Relaxed structures: Ba3Pt7Ga2

In Ba3Pt7Ga2, one Pt atom in 21 (6-fold site) was replaced by Al or Au. All runs used one cell of 36 atoms, in which the atoms and the lattice relaxed.

Ba3Pt7Ga2 (C2/m), relaxed in PBEsol:
{"group": "C2/m", "cell": {"a": 9.826, "b": 5.673, "c": 9.116, "beta": 111.03}, "sites": [["Ba", "2a", 0, 0, 0], ["Ba", "4i", 0.1413, 0, 0.4241], ["Ga", "4i", 0.1685, 0.5, 0.0045], ["Pt", "2d", 0, 0.5, 0.5], ["Pt", "4i", 0.0741, 0.5, 0.2285], ["Pt", "8j", 0.1727, 0.2531, 0.771]]}

Al substituting for Pt (6-fold site) in Ba3Pt7Ga2 (C2/m), 1 in 21, relaxed in r2SCAN:
{"group": "C2/m", "cell": {"a": 10.009, "b": 17.328, "c": 9.101, "beta": 111.5}, "sites": [["Al", "2c", 0, 0, 0.5], ["Ba", "2b", 0, 0.5, 0], ["Ba", "4g", 0, 0.1677, 0], ["Ba", "4i", 0.1329, 0.5, 0.4232], ["Ba", "8j", 0.1453, 0.1704, 0.422], ["Ga", "4i", 0.1631, 0, 0.0026], ["Ga", "8j", 0.1714, 0.3349, 0.0095], ["Pt", "4h", 0, 0.3342, 0.5], ["Pt", "4i", 0.0769, 0, 0.2397], ["Pt", "8j", 0.0721, 0.3354, 0.2254], ["Pt", "8j", 0.1676, 0.0817, 0.7586], ["Pt", "8j", 0.1698, 0.2507, 0.7748], ["Pt", "8j", 0.177, 0.4146, 0.7778]]}

Al substituting for Pt (6-fold site) in Ba3Pt7Ga2 (C2/m), 1 in 21, relaxed in PBEsol:
{"group": "C2/m", "cell": {"a": 9.874, "b": 17.097, "c": 9.047, "beta": 111.31}, "sites": [["Al", "2c", 0, 0, 0.5], ["Ba", "2b", 0, 0.5, 0], ["Ba", "4g", 0, 0.1674, 0], ["Ba", "4i", 0.1332, 0.5, 0.4226], ["Ba", "8j", 0.1449, 0.1702, 0.4215], ["Ga", "4i", 0.1633, 0, 0.0011], ["Ga", "8j", 0.1701, 0.3346, 0.0066], ["Pt", "4h", 0, 0.3341, 0.5], ["Pt", "4i", 0.0783, 0, 0.2411], ["Pt", "8j", 0.0743, 0.335, 0.2285], ["Pt", "8j", 0.1679, 0.0823, 0.758], ["Pt", "8j", 0.17, 0.2502, 0.7717], ["Pt", "8j", 0.1759, 0.4151, 0.774]]}

Au substituting for Pt (6-fold site) in Ba3Pt7Ga2 (C2/m), 1 in 21, relaxed in r2SCAN:
{"group": "C2/m", "cell": {"a": 9.964, "b": 17.255, "c": 9.212, "beta": 111.08}, "sites": [["Au", "2c", 0, 0, 0.5], ["Ba", "2b", 0, 0.5, 0], ["Ba", "4g", 0, 0.1666, 0], ["Ba", "4i", 0.1386, 0.5, 0.423], ["Ba", "8j", 0.1421, 0.168, 0.4224], ["Ga", "4i", 0.1707, 0, 0.0081], ["Ga", "8j", 0.1682, 0.3329, 0.006], ["Pt", "4h", 0, 0.3332, 0.5], ["Pt", "4i", 0.0715, 0, 0.2226], ["Pt", "8j", 0.0725, 0.3335, 0.2257], ["Pt", "8j", 0.173, 0.4149, 0.7736], ["Pt", "8j", 0.173, 0.2512, 0.7743], ["Pt", "8j", 0.1748, 0.0824, 0.7772]]}

Au substituting for Pt (6-fold site) in Ba3Pt7Ga2 (C2/m), 1 in 21, relaxed in PBEsol:
{"group": "C2/m", "cell": {"a": 9.837, "b": 17.036, "c": 9.142, "beta": 110.97}, "sites": [["Au", "2c", 0, 0, 0.5], ["Ba", "2b", 0, 0.5, 0], ["Ba", "4g", 0, 0.1665, 0], ["Ba", "4i", 0.1387, 0.5, 0.4228], ["Ba", "8j", 0.1419, 0.1678, 0.4223], ["Ga", "4i", 0.1701, 0, 0.006], ["Ga", "8j", 0.1676, 0.3329, 0.0039], ["Pt", "4h", 0, 0.3331, 0.5], ["Pt", "4i", 0.0734, 0, 0.2256], ["Pt", "8j", 0.0743, 0.3334, 0.2287], ["Pt", "8j", 0.1724, 0.4154, 0.7705], ["Pt", "8j", 0.1726, 0.2508, 0.7712], ["Pt", "8j", 0.1742, 0.0828, 0.7742]]}
